Relaxed structures from a DFT study of these cases:
- cleavage on the (10-10) plane of GaN (P63mc); wurtzite structure
- the (10-10) surface of GaN (P63mc); wurtzite structure, cut between atomic planes 1.84 Å apart, with Ga and N outermost on both sides

They can include metastable forms, forms that only their symmetry keeps from distorting, and reference structures, such as a clean host or a free molecule. Many lattices were held, and may come from another functional. Learned potentials proposed many of the starting structures, and made any amorphous part.

A slab (14 Ga and 14 N atoms), relaxed in r2SCAN with the first 8 atoms held:
28
Lattice="3.1874 0 0 0 5.1918 0 0 0 30" pbc="T T F"
N 1.593 0.64 12.693
Ga 1.593 2.595 12.693
N 1.593 3.235 14.533
Ga 1.593 5.191 14.533
N 0 0.64 15.453
Ga 0 2.595 15.453
N 0 3.235 17.294
Ga 0 5.191 17.294
N 0 3.222 6.283
Ga 0 5.018 6.531
Ga 1.593 2.603 7.081
N 1.593 0.65 7.161
N 1.593 3.218 9.016
Ga 1.593 5.159 9.064
N 0 0.636 9.935
Ga 0 2.599 9.919
N 0 3.231 11.776
Ga 0 5.184 11.782
N 1.593 0.635 18.211
Ga 1.593 2.588 18.204
Ga 1.593 0.004 20.068
N 1.593 3.232 20.051
Ga 0 2.563 20.923
N 0 0.622 20.971
N 0 3.246 22.825
Ga 0 0.007 22.905
Ga 1.593 2.422 23.456
N 1.593 0.627 23.704
